Relaxed point defects in CuPtBe2 (Fm-3m)

Each is one defect in a periodic cell, named by the atoms that it adds and removes. Nearby atoms may have rearranged, and its site needn't be the most stable one. Unless it was free, the lattice is the bulk crystal's, which may come from another functional.

One interstitial H atom (Be8Cu4HPt4), relaxed in r2SCAN with the lattice free:
17
Lattice="0 0 -5.6481 5.5321 0.0174 0 -0.0174 -5.5323 0" pbc="T T T"
Pt 0.012 -2.763 -5.639
Cu 2.716 -2.745 -5.639
Cu 0.026 -0.056 -5.639
Pt 2.737 -0.037 -5.639
Be 4.131 -4.15 -4.443
Be 1.362 -4.166 -4.244
Be 1.375 -1.4 -4.171
Be 4.138 -1.398 -4.243
Pt 5.488 -5.513 -2.815
H 4.092 -4.253 -2.815
Cu 0.01 -2.762 -2.815
Pt 2.774 -2.8 -2.815
Cu 2.731 -0.037 -2.815
Be 1.375 -1.4 -1.459
Be 1.362 -4.166 -1.387
Be 4.138 -1.398 -1.388
Be 4.131 -4.15 -1.188
